Relaxed surfaces of GaAsSi4 (P212121)

Miller indices refer to the conventional cell with roughly a = 5.2 Å, b = 5.2 Å, c = 18.6 Å. A slab's termination, or an adsorbate's site, needn't be the most stable one. Unless it was free, the lattice is the bulk crystal's, which may come from another functional.

A (001) slab (4 As, 4 Ga and 16 Si atoms), relaxed in r2SCAN with the first 12 atoms held:
24
Lattice="5.2605 0 0 0 5.2722 0 0 0 30.7555" pbc="T T F"
Ga 1.854 4.807 11.494
Si 3.581 3.077 11.599
As 2.709 1.337 12.956
As 0.079 3.935 12.958
Si 0.95 2.195 14.315
Ga 4.484 0.465 14.42
Si 1.806 3.085 16.335
Si 3.49 4.773 16.368
Si 2.622 1.274 17.638
Si 0.008 3.91 17.642
Si 0.824 0.448 18.945
Si 4.401 2.136 18.911
Si 3.585 4.954 6.784
Si 2.065 3.437 7.503
Si 2.674 1.308 8.261
Si 5.19 4.032 8.269
Si 0.861 0.509 9.547
Si 4.445 2.186 9.587
Ga 3.401 3.1 20.862
Si 1.676 4.826 20.964
As 2.594 1.26 22.331
As 5.143 4.034 22.355
Ga 0.419 1.843 23.291
Si 4.057 0.195 24.002

A (104) slab (12 As, 12 Ga and 48 Si atoms), relaxed in r2SCAN:
72
Lattice="5.2605 0 0 0 28.2061 0 0 0 22.7549" pbc="T T F"
As 2.705 10.522 6.791
As 2.632 24.457 6.799
Si 3.444 1.054 7.004
Si 4.432 4.862 7.108
Si 4.469 18.742 7.08
Si 3.47 14.98 7.157
Si 2.839 3.214 7.473
Ga 2.069 8.322 7.604
Si 2.898 17.149 7.619
Si 1.958 22.409 7.645
Ga 0.975 25.988 7.825
Si 1.156 11.764 7.963
Ga 3.516 20.609 8.232
Si 1.752 28.195 8.274
Si 0.718 3.547 8.359
Si 3.601 6.634 8.394
Si 1.795 13.939 8.454
Si 0.731 17.54 8.484
Si 4.281 24.667 8.546
Si 5.13 1.356 8.614
Ga 4.355 10.663 8.715
As 5.158 22.456 8.729
As 5.221 8.331 8.845
Si 5.163 15.312 8.76
Si 2.581 27.569 10.398
Ga 1.745 4.069 10.495
As 2.498 20.436 10.512
As 2.619 6.391 10.556
Si 2.567 13.372 10.637
Si 1.574 18.245 10.608
Si 3.383 25.343 10.63
Si 4.38 0.849 10.813
Si 3.423 11.206 10.848
Si 4.359 14.872 10.932
Si 0.855 7.942 11.024
Ga 0.713 22.072 11.084
Si 3.485 2.833 11.731
Ga 3.343 16.908 11.671
Si 1.729 24.108 11.823
Si 1.75 9.925 11.942
Si 0.793 27.775 11.907
Si 0.753 13.638 12.125
Si 4.204 20.735 12.147
Si 5.198 25.608 12.118
As 5.249 4.383 12.199
As 5.128 18.544 12.243
Ga 4.375 6.705 12.26
Si 5.211 11.411 12.357
As 2.591 2.443 13.91
Ga 1.725 0.112 14.04
As 2.527 16.524 14.026
Si 2.533 23.669 13.995
Si 2.499 9.418 14.141
Si 1.651 14.313 14.209
Si 3.361 21.44 14.271
Si 4.425 25.042 14.3
Si 0.97 4.14 14.361
Si 3.348 7.227 14.396
Si 4.382 10.785 14.481
Ga 0.886 18.371 14.523
Si 3.787 27.217 14.792
Ga 3.605 12.992 14.93
Si 4.588 16.572 15.11
Si 0.268 21.831 15.136
Ga 4.699 2.452 15.151
Si 0.209 7.56 15.282
Si 1.802 5.913 15.647
Si 0.839 24 15.598
Si 1.838 20.239 15.675
Si 0.814 9.721 15.751
As 0.075 0.252 15.964
As 0.002 14.524 15.956

A (112) slab (12 As, 12 Ga and 48 Si atoms), relaxed in r2SCAN with the first 24 atoms held:
72
Lattice="7.4477 0 0 0.0166 20.1572 0 0 0 22.8683" pbc="T T F"
Si 0.944 7.038 10.43
Si 4.615 17.143 10.453
Si 2.811 5.614 10.564
Si 6.523 5.623 10.554
Si 2.757 15.674 10.623
Si 6.469 15.674 10.611
Si 3.34 1.849 11.04
Ga 5.784 1.946 11.079
Si 2.208 11.888 11.14
Ga 0.869 18.94 11.118
Ga 7.213 11.986 11.178
Si 4.691 8.907 11.287
Si 4.665 6.574 11.687
Si 0.889 16.618 11.685
Si 2.106 3.718 11.808
Si 7.169 3.749 11.82
Si 3.443 13.774 11.865
Si 5.827 13.805 11.877
Si 4.59 18.564 12.346
As 2.74 20.063 12.254
As 6.437 20.052 12.278
Ga 0.964 8.337 12.438
As 2.843 9.942 12.358
As 6.541 9.934 12.383
Si 4.744 8.596 6.837
Si 0.833 18.572 6.976
Si 6.999 3.242 7.157
Si 5.984 13.161 7.344
Si 3.063 7.249 7.601
Si 6.373 7.168 7.596
Si 0.966 10.404 7.579
Si 6.67 17.104 7.668
Si 2.484 17.168 7.671
Ga 1.761 3.587 7.975
Ga 3.765 13.418 8.141
Si 4.587 17.958 8.232
Ga 4.634 0.149 8.251
Si 5.917 4.988 8.347
Si 0.98 8.13 8.317
Si 3.55 5.112 8.356
Si 7.094 14.948 8.406
Si 2.029 15.051 8.417
As 6.559 1.447 8.747
As 2.628 1.37 8.781
As 6.624 11.386 8.84
As 2.789 11.297 8.901
Si 0.851 19.948 8.896
Ga 4.744 9.793 9.003
Si 4.672 5.704 13.861
Si 0.89 15.741 13.895
Si 2.805 4.328 14.005
Si 6.51 4.288 14.025
Si 2.766 14.34 14.088
Si 6.47 14.331 14.097
Si 7.022 0.434 14.549
Ga 2.019 0.476 14.629
Ga 4.574 17.677 14.64
Si 5.945 10.437 14.658
Ga 3.498 10.462 14.74
Si 0.926 5.415 14.83
Si 3.527 2.31 14.884
Si 0.989 7.729 14.853
Si 7.302 12.326 14.914
Si 5.726 2.329 15.015
Si 2.046 12.34 14.996
Si 4.622 15.351 15.013
Si 0.895 17.656 15.207
Ga 4.67 7.516 15.366
As 6.427 18.742 15.888
As 2.753 18.686 15.96
As 6.647 8.677 16.093
As 2.735 8.602 16.183

A (014) slab (12 As, 12 Ga and 48 Si atoms), relaxed in r2SCAN:
72
Lattice="5.2722 0 0 0 28.171 0 0 0 22.788" pbc="T T F"
As 1.32 0.6 6.817
As 1.398 14.86 6.802
Si 2.142 10.262 7.092
Si 2.132 24.212 7.083
Si 3.136 6.449 7.203
Si 3.112 20.42 7.202
Si 0.712 2.712 7.576
Si 1.591 8.101 7.56
Ga 0.687 16.996 7.643
Si 1.522 22.053 7.567
Ga 4.972 13.495 7.93
Si 5.018 27.42 7.871
Ga 2.272 4.47 8.203
Si 0.438 11.27 8.399
Si 0.447 25.274 8.352
Si 4.712 7.643 8.48
Si 2.236 18.652 8.46
Si 4.667 21.731 8.451
Si 2.945 14.723 8.626
Ga 3.069 0.419 8.69
Si 3.848 9.868 8.696
Si 3.811 23.923 8.694
As 3.966 2.711 8.763
As 3.839 16.939 8.854
As 1.249 4.705 10.469
Si 1.281 11.802 10.538
Si 1.231 25.868 10.529
Si 0.355 6.921 10.557
As 1.271 18.891 10.631
Ga 0.379 21.186 10.606
Si 2.113 14.015 10.737
Si 2.066 28.044 10.778
Si 3.071 10.316 10.872
Si 3.044 24.38 10.902
Si 4.78 3.141 10.969
Ga 4.728 17.261 11.154
Ga 2.092 8.279 11.634
Si 2.144 22.399 11.819
Si 0.408 1.16 11.886
Si 0.435 15.224 11.916
Si 4.702 25.667 12.01
Si 4.749 11.525 12.051
Ga 3.015 4.353 12.182
As 3.907 6.649 12.157
Si 3.918 13.738 12.25
Si 2.991 18.619 12.231
As 3.885 20.835 12.319
Si 3.867 27.843 12.259
As 1.203 8.601 13.933
As 1.33 22.829 14.025
Si 1.175 1.617 14.094
Si 1.212 15.672 14.092
Ga 0.433 25.121 14.098
Si 0.309 10.817 14.162
Si 2.031 3.809 14.337
Si 4.872 6.888 14.328
Si 2.076 17.896 14.308
Si 3.084 0.265 14.436
Si 3.075 14.27 14.389
Ga 4.908 21.07 14.585
Ga 2.336 12.045 14.858
Si 2.382 26.291 14.917
Ga 3.323 8.544 15.145
Si 4.158 3.486 15.221
Si 4.227 17.438 15.228
Si 3.348 22.828 15.212
Si 0.476 5.119 15.586
Si 0.5 19.09 15.585
Si 4.768 1.327 15.704
Si 4.778 15.277 15.696
As 4.034 10.68 15.986
As 3.956 24.939 15.971

A (101) slab (12 As, 12 Ga and 48 Si atoms), relaxed in r2SCAN:
72
Lattice="5.2605 0 0 0 19.4587 0 0 0 29.0813" pbc="T T F"
Si 2.955 18.971 6.714
Ga 1.691 10.63 7.699
As 0.17 12.673 7.771
Si 0.954 8.117 7.893
As 2.63 3.771 7.968
Ga 0.921 5.641 8.287
Si 3.117 17.337 8.288
Si 1.321 19.327 8.257
Si 3.825 11.216 8.731
Si 4.542 9.08 9.336
Si 1.783 1.954 9.387
Si 5.201 17.703 9.359
Si 4.245 4.639 9.516
Si 2.553 7.887 9.737
Si 0.997 13.742 9.847
Si 1.644 16.121 9.752
As 2.783 12.285 10.586
As 5.24 2.841 10.682
Si 0.88 8.867 11.023
Ga 3.426 1.218 11.054
Si 3.399 6.148 11.083
Si 4.335 18.464 11.404
Ga 4.561 13.585 11.684
Si 2.547 16.954 11.824
Ga 1.916 10.596 12.191
Si 5.213 7.145 12.265
Si 1.751 5.736 12.717
Ga 0.743 3.612 12.926
Si 0.785 18.001 13.029
Si 3.479 15.219 13.118
As 2.552 1.997 13.272
As 0.091 11.794 13.268
Si 3.655 10.185 13.804
Si 4.429 8.005 14.308
Si 5.229 16.206 14.336
Si 1.629 0.213 14.531
Si 4.26 3.088 14.55
Si 2.599 6.554 14.745
Si 1.799 14.755 14.773
Si 1.025 12.575 15.278
As 5.182 1.305 15.809
As 2.721 10.966 15.813
Si 0.849 7.541 15.963
Si 3.415 4.759 16.052
Ga 3.374 19.148 16.155
Si 4.381 17.024 16.364
Si 2.583 15.615 16.816
Ga 4.546 12.164 16.89
Si 5.177 5.806 17.258
Ga 1.93 9.175 17.398
Si 1.704 4.296 17.677
Ga 0.795 2.083 18.027
Si 0.769 16.612 17.998
Si 3.51 13.893 18.058
As 2.61 0.461 18.399
As 0.153 10.475 18.496
Si 3.627 9.018 19.234
Si 4.274 6.639 19.329
Si 5.184 14.873 19.344
Si 1.615 18.121 19.565
Si 4.413 1.347 19.695
Si 2.571 5.057 19.722
Si 1.912 13.68 19.745
Si 1.195 11.544 20.35
Si 3.951 3.433 20.825
Si 0.487 5.423 20.793
Ga 3.552 17.119 20.794
As 0 18.989 21.113
Si 3.584 14.643 21.188
As 2.8 10.087 21.31
Ga 4.321 12.13 21.382
Si 0.324 3.789 22.368

A (111) slab (12 As, 12 Ga and 48 Si atoms), relaxed in r2SCAN with the first 28 atoms held:
72
Lattice="7.4477 0 0 -3.7156 19.0974 0 0 0 25.0935" pbc="T T F"
Ga -0.235 13.932 10.461
Si 0.944 8.931 10.622
Si -1.621 15.848 10.819
Si 3.443 15.815 10.813
Si -0.924 7.561 11.001
Si 2.811 7.555 11.012
Si 4.691 10.924 11.126
Si 4.665 8.702 11.943
As -0.907 12.132 12.018
As 2.843 12.136 11.992
Si 3.34 3.938 12.162
Ga 5.784 4.041 12.183
Ga 0.964 10.571 12.361
Si 0.883 18.147 12.466
Si -0.278 5.948 12.585
Si 2.106 5.915 12.578
Ga 0.853 0.937 12.794
Si -0.975 16.733 12.9
Si 2.737 16.73 12.887
As 2.723 2.247 13.708
As 6.421 2.24 13.734
Si -2.844 17.853 13.773
Si 4.573 0.79 14.07
Si -1.524 13.103 14.093
Ga 3.48 13.206 14.113
Si 4.66 8.205 14.275
Si -0.29 15.089 14.465
Si 2.095 15.121 14.471
Si 4.732 9.871 6.822
Si -1.14 8.525 7.79
Si 3.101 8.61 7.782
Si -0.439 4.601 8.1
As 2.841 13.033 8.241
As -0.932 13.054 8.204
Si 0.966 9.458 8.308
Si 0.916 11.784 8.27
Si -2.863 18.973 8.613
Ga 4.708 11.455 8.735
Ga 1.765 5.08 8.849
Si 5.914 6.529 8.942
Si 3.549 6.654 8.927
Si 2.923 17.676 9.526
Ga 4.644 1.811 9.744
Si -1.218 17.794 9.656
As 2.616 3.052 10.035
As 6.592 3.122 9.983
Si 0.897 18.602 10.158
Si 0.848 1.453 10.395
Si 2.225 13.829 10.394
Si -0.84 6.937 14.68
Si 2.701 6.951 14.67
Si 0.944 10.105 14.761
Ga 4.634 10.184 15.508
As -0.795 11.463 15.7
As 2.665 11.481 15.741
Si 3.51 5.119 15.84
Si 5.705 5.111 15.822
Si 0.927 8.016 15.819
Si -0.417 3.186 15.863
Ga 2.028 3.254 15.935
Si -2.855 17.396 16.102
Ga 4.555 0.344 16.493
Si -1.004 16.014 16.554
Si 2.736 16.045 16.573
Si 0.882 0.423 17.049
Si 0.861 17.198 17.238
As 6.413 1.611 17.523
As 2.735 1.569 17.609
Ga 0.05 12.895 17.594
Si 3.523 14.088 17.563
Si -1.771 14.37 18.03
Si 2.267 12.167 18.055

A (100) slab (8 As, 8 Ga and 32 Si atoms), relaxed in r2SCAN:
48
Lattice="5.2605 0 0 0 18.7309 0 0 0 25.4837" pbc="T T F"
Si 3.081 8.231 7.574
Si 1.614 10.034 7.697
Si 0.214 0.374 8.46
As 5.243 4.295 8.456
Ga 1.717 12.369 8.486
As 0.023 14.191 8.58
Si 4.926 9.287 8.675
Si 1.261 2.411 8.948
Si 1.609 8.078 9.509
Ga 3.53 3.01 9.686
Si 3.689 12.857 9.76
Si 1.287 17.79 10.034
Ga 0.809 5.833 10.294
Si 4.405 10.727 10.502
Si 0.81 15.457 10.493
Si 4.723 0.976 10.688
Si 2.621 9.331 11.263
As 2.688 4.562 11.444
As 2.657 14.195 11.417
Si 2.746 0.018 11.62
Si 0.893 10.661 12.116
Si 4.435 5.971 12.173
Ga 4.476 15.501 12.354
Si 0.99 1.328 12.492
Si 3.62 8.037 12.992
Ga 1.845 12.596 13.13
Si 1.805 3.394 13.31
Si 3.523 17.436 13.368
Si 0.116 9.347 13.864
As 0.058 4.803 14.04
As 0.027 13.901 14.067
Si 5.252 0.035 14.221
Si 2.093 8.389 14.796
Si 3.44 12.639 14.991
Si 1.775 17.37 14.982
Ga 3.439 3.532 15.19
Si 3.917 10.306 15.45
Si 1.059 15.239 15.724
Ga 0.9 6.355 15.797
Si 4.239 1.288 15.975
Si 3.892 6.954 16.536
Si 2.296 0.078 16.808
As 2.653 13.905 16.904
As 2.613 5.07 17.027
Si 2.844 8.992 17.024
Ga 4.348 15.727 16.998
Si 4.245 18.062 17.786
Si 0.45 1.135 17.91

A (110) slab (12 As, 12 Ga and 48 Si atoms), relaxed in r2SCAN with the first 24 atoms held:
72
Lattice="7.4477 0 0 0 18.7309 0 0 0 24.0135" pbc="T T F"
Si 0.883 1.305 10.74
Ga 4.585 3.22 10.694
Si 0.944 10.637 10.729
Si 4.691 12.69 10.834
As 6.456 4.684 11.335
Si 6.473 0.002 11.441
As 2.705 4.682 11.362
Si 2.811 9.363 11.379
Si 6.523 9.368 11.367
As 2.843 14.047 11.447
Si 2.737 18.729 11.429
As 6.541 14.049 11.473
Si 0.858 3.325 11.974
Si 4.604 1.271 12.08
Si 4.665 10.67 12.069
Ga 0.964 12.585 12.115
Si 3.34 6.041 13.213
Ga 5.784 6.146 13.213
Si 2.106 8.061 13.235
Si 7.169 8.094 13.236
Si 5.924 15.406 13.32
Ga 3.48 15.511 13.319
Si 7.158 17.426 13.297
Si 2.095 17.459 13.297
Si 4.701 10.73 6.868
Si 4.576 1.458 7.293
As 2.815 4.899 7.296
As 6.361 4.907 7.416
As 6.526 14.1 7.481
Ga 0.895 3.561 7.637
As 2.847 14.111 7.576
Si 0.931 12.864 7.82
Si 6.304 9.598 8.029
Si 3.091 9.647 8.06
Si 2.908 0.231 8.164
Si 6.259 0.273 8.196
Si 4.547 3.606 8.25
Si 0.962 10.608 8.345
Si 0.869 1.302 8.361
Ga 4.717 12.678 8.382
Ga 2.065 6.028 9.37
Si 7.076 5.968 9.42
Si 2.211 15.304 9.521
Ga 7.226 15.374 9.486
Si 5.823 7.95 9.601
Si 3.46 7.966 9.592
Si 3.453 17.286 9.663
Si 5.821 17.299 9.657
Ga 0.846 3.303 14.399
Si 4.683 10.521 14.431
Si 4.6 1.409 14.451
Si 0.952 12.558 14.557
As 2.787 4.618 15.067
As 6.387 4.659 15.141
Si 2.741 9.399 15.121
Si 6.648 9.453 15.115
Si 2.859 0.001 15.175
Ga 4.629 12.718 15.228
As 2.684 14.093 15.226
As 6.636 14.058 15.19
Si 6.325 18.692 15.159
Si 0.866 1.121 15.271
Si 4.593 3.273 15.936
Si 0.976 10.722 16.015
Si 5.795 7.686 16.385
Si 3.532 16.971 16.54
Ga 1.835 6.373 16.554
Si 3.604 7.955 16.746
Ga 0.049 15.816 16.768
Si 5.683 17.357 16.96
Si 7.045 5.875 17.139
Si 2.263 15.186 17.371

A (013) slab (12 As, 12 Ga and 48 Si atoms), relaxed in r2SCAN:
72
Lattice="5.2722 0 0 0 24.4928 0 0 0 26.1285" pbc="T T F"
As 1.279 23.405 6.867
Si 0.89 1.017 7.787
Si 5.232 17.832 7.788
Si 1.333 19.672 7.751
Si 3.116 5.136 7.854
Si 5.149 21.54 8.131
Si 3.684 19.507 8.184
Ga 2.311 2.914 8.525
Si 1.498 6.596 8.565
Ga 3.11 23.331 8.592
Si 2.015 8.801 8.744
As 1.383 13.887 8.805
As 4.079 1.113 8.894
Si 4.625 6.232 9.381
Ga 0.487 16.111 9.502
Ga 4.975 12.372 9.702
Si 0.371 10.035 9.893
Si 3.914 8.432 10.007
Si 1.022 20.779 10.201
Si 2.882 19.282 10.387
Si 2.919 13.446 10.59
Si 2.046 22.812 10.667
As 1.229 3.105 10.802
Si 2.112 17.143 10.994
Si 4.765 1.5 11.145
As 3.885 15.587 11.105
Si 0.366 5.291 11.341
Si 4.581 20.293 11.693
Si 0.351 23.932 11.839
Si 1.298 10.192 12.075
Si 3.81 22.443 12.117
Si 3.072 8.634 12.213
Ga 2.994 2.566 12.445
Si 2.133 12.365 12.576
Ga 2.09 6.482 12.675
As 3.91 4.796 12.905
As 1.274 17.236 13.223
Ga 4.726 15.55 13.453
Si 4.769 9.666 13.552
Ga 0.358 19.466 13.684
Si 0.436 13.398 13.915
Si 1.174 24.081 14.012
Si 3.934 11.84 14.053
Si 2.987 22.592 14.29
Si 1.945 1.739 14.435
Si 3.002 16.74 14.788
As 1.249 6.445 15.023
Si 2.129 20.532 14.984
Si 4.749 4.888 15.134
As 3.865 18.926 15.326
Si 0.282 8.586 15.539
Si 4.682 23.713 15.461
Si 0.246 2.749 15.741
Si 3.658 1.252 15.927
Si 1.278 13.6 16.122
Si 3.007 11.997 16.235
Ga 2.339 9.66 16.426
Ga 3.123 5.92 16.626
Si 1.989 15.799 16.747
As 1.443 20.918 17.234
As 4.019 8.144 17.323
Si 4.651 13.23 17.385
Ga 0.474 23.193 17.537
Si 4.134 15.435 17.564
Ga 4.948 19.117 17.603
Si 1.048 2.525 17.945
Si 2.512 0.491 17.998
Si 2.596 4.199 18.34
Si 0.479 16.896 18.275
Si 3.526 21.015 18.341
Si 3.969 2.359 18.378
As 3.915 23.12 19.261

A (013) slab (12 As, 12 Ga and 48 Si atoms), relaxed in r2SCAN:
72
Lattice="5.2722 0 0 0 24.4928 0 0 0 26.1285" pbc="T T F"
As 1.285 23.402 6.864
Si 0.883 1.014 7.758
Si 5.238 17.831 7.769
Si 1.339 19.672 7.761
Si 3.049 5.146 8.051
Si 5.134 21.54 8.131
Si 3.689 19.503 8.182
Ga 2.316 2.871 8.543
Si 1.473 6.689 8.603
Ga 3.128 23.314 8.577
Si 2.04 8.881 8.682
As 1.381 13.886 8.805
As 4.093 1.104 8.897
Si 4.621 6.256 9.421
Ga 0.488 16.113 9.492
Ga 4.974 12.368 9.706
Si 0.377 10.037 9.894
Si 3.902 8.464 9.998
Si 1.018 20.789 10.197
Si 2.883 19.29 10.385
Si 2.917 13.45 10.588
Si 2.052 22.819 10.657
As 1.234 3.11 10.813
Si 2.112 17.148 10.986
Si 4.774 1.5 11.149
As 3.885 15.592 11.098
Si 0.376 5.296 11.359
Si 4.584 20.297 11.694
Si 0.356 23.931 11.839
Si 1.294 10.194 12.077
Si 3.811 22.448 12.114
Si 3.066 8.636 12.209
Ga 3.003 2.567 12.452
Si 2.13 12.369 12.578
Ga 2.097 6.486 12.687
As 3.914 4.798 12.913
As 1.278 17.234 13.215
Ga 4.733 15.546 13.441
Si 4.766 9.663 13.551
Ga 0.367 19.465 13.676
Si 0.43 13.395 13.92
Si 1.175 24.076 14.015
Si 3.93 11.837 14.052
Si 2.992 22.593 14.29
Si 1.948 1.734 14.435
Si 3.012 16.735 14.77
As 1.249 6.44 15.031
Si 2.137 20.531 14.979
Si 4.748 4.883 15.143
As 3.87 18.922 15.315
Si 0.281 8.581 15.54
Si 4.688 23.706 15.472
Si 0.247 2.742 15.743
Si 3.654 1.243 15.932
Si 1.266 13.568 16.13
Si 3.013 11.995 16.234
Ga 2.338 9.663 16.422
Ga 3.124 5.918 16.636
Si 1.985 15.776 16.708
As 1.456 20.927 17.231
As 4.017 8.145 17.323
Si 4.676 13.15 17.447
Si 4.109 15.342 17.526
Ga 4.952 19.161 17.585
Ga 0.492 23.21 17.552
Si 1.053 2.528 17.946
Si 2.498 0.492 17.997
Si 0.413 16.885 18.077
Si 3.975 2.359 18.368
Si 2.602 4.2 18.36
Si 3.519 21.017 18.371
As 3.921 23.122 19.265

A (103) slab (12 As, 12 Ga and 48 Si atoms), relaxed in r2SCAN with the first 29 atoms held:
72
Lattice="5.2605 0 0 0 24.5155 0 0 0 26.5385" pbc="T T F"
Si 3.454 2.468 10.998
Ga 4.484 12.151 11.078
Si 3.581 8.28 11.291
As 0.079 9.872 11.512
As 2.551 22.128 11.511
Ga 0.776 23.808 11.79
Si 0.86 5.048 11.936
Si 1.68 19.968 11.965
Si 1.771 1.404 12.309
Si 5.252 2.934 12.472
Si 2.622 15.131 12.536
Si 4.401 16.661 12.699
Si 4.31 22.613 13.043
Si 3.49 13.017 13.073
Ga 3.406 18.772 13.219
As 2.709 8.194 13.496
As 5.181 20.453 13.497
Si 0.95 9.786 13.718
Ga 1.854 5.914 13.93
Si 0.824 15.597 14.01
Si 1.806 11.903 14.341
Si 2.639 1.23 14.483
Si 0.008 13.434 14.554
Si 4.436 2.761 14.696
Si 3.454 23.582 15.026
Ga 4.484 8.75 15.106
Si 3.581 4.878 15.319
As 0.079 6.47 15.54
As 2.551 18.726 15.539
Si 3.063 6.435 7.193
As 2.727 1 7.254
Ga 1.046 2.596 8.045
Si 1.611 4.897 8.246
Si 1.645 7.836 8.284
Si 5.07 6.398 8.448
Si 4.582 19.963 8.364
Si 1.999 23.595 8.361
Si 3.531 16.269 8.935
Si 4.323 1.483 9.005
Si 2.985 18.475 9.106
As 2.834 11.758 9.204
Ga 3.571 21.939 9.229
As 5.21 23.837 9.451
Ga 1.99 9.558 9.92
Si 0.829 18.981 9.949
Si 1.279 13.131 10.169
Si 1.837 15.38 10.315
Si 2.583 4.609 10.417
Si 5.223 16.813 10.483
Si 4.396 6.151 10.694
Ga 0.791 20.445 15.825
Si 0.88 1.69 15.971
Si 1.657 16.564 16.01
Si 1.771 22.553 16.367
Si 5.217 24.115 16.482
Si 2.569 11.722 16.589
Si 4.431 13.158 16.735
Ga 3.647 15.407 16.888
Si 4.46 18.978 16.881
Si 3.45 9.599 17.147
As 2.72 4.8 17.526
Si 1.101 6.564 17.697
As 0.051 16.988 17.77
Ga 1.938 2.457 18.024
Si 0.311 10.058 18.011
Si 0.867 12.268 18.117
Si 2.023 23.676 18.388
Ga 4.857 5.003 18.734
Si 1.937 8.525 18.65
Si 4.621 23.787 18.77
Si 4.101 1.528 18.857
As 0.301 2.992 19.894

A (103) slab (12 As, 12 Ga and 48 Si atoms), relaxed in r2SCAN with the first 29 atoms held:
72
Lattice="5.2605 0 0 0 24.5155 0 0 0 26.5385" pbc="T T F"
Si 3.454 2.468 10.998
Ga 4.484 12.151 11.078
Si 3.581 8.28 11.291
As 0.079 9.872 11.512
As 2.551 22.128 11.511
Ga 0.776 23.808 11.79
Si 0.86 5.048 11.936
Si 1.68 19.968 11.965
Si 1.771 1.404 12.309
Si 5.252 2.934 12.472
Si 2.622 15.131 12.536
Si 4.401 16.661 12.699
Si 4.31 22.613 13.043
Si 3.49 13.017 13.073
Ga 3.406 18.772 13.219
As 2.709 8.194 13.496
As 5.181 20.453 13.497
Si 0.95 9.786 13.718
Ga 1.854 5.914 13.93
Si 0.824 15.597 14.01
Si 1.806 11.903 14.341
Si 2.639 1.23 14.483
Si 0.008 13.434 14.554
Si 4.436 2.761 14.696
Si 3.454 23.582 15.026
Ga 4.484 8.75 15.106
Si 3.581 4.878 15.319
As 0.079 6.47 15.54
As 2.551 18.726 15.539
As 2.736 1.011 7.237
Si 3.066 6.435 7.194
Ga 1.054 2.596 8.047
Si 1.614 4.897 8.249
Si 1.647 7.835 8.283
Si 1.99 23.598 8.323
Si 5.073 6.398 8.447
Si 4.562 19.972 8.411
Si 3.531 16.256 8.927
Si 4.324 1.49 8.999
Si 2.978 18.461 9.108
As 2.833 11.757 9.205
Ga 3.567 21.975 9.227
As 5.22 23.848 9.449
Ga 1.989 9.555 9.919
Si 0.825 18.978 9.954
Si 1.279 13.13 10.171
Si 1.837 15.379 10.315
Si 2.585 4.61 10.42
Si 5.218 16.81 10.48
Si 4.398 6.152 10.694
Ga 0.783 20.43 15.824
Si 0.88 1.694 15.971
Si 1.653 16.566 16.013
Si 1.764 22.544 16.347
Si 5.224 24.118 16.479
Si 2.572 11.725 16.59
Si 4.428 13.167 16.735
Ga 3.648 15.418 16.891
Si 4.443 18.993 16.907
Si 3.447 9.6 17.144
As 2.718 4.8 17.527
Si 1.097 6.561 17.697
As 0.052 16.994 17.777
Ga 1.92 2.468 18.026
Si 0.303 10.061 18.008
Si 0.865 12.269 18.112
Si 1.97 23.614 18.395
Si 1.93 8.528 18.64
Ga 4.852 5.003 18.74
Si 4.594 23.798 18.76
Si 4.077 1.539 18.853
As 0.285 2.988 19.899
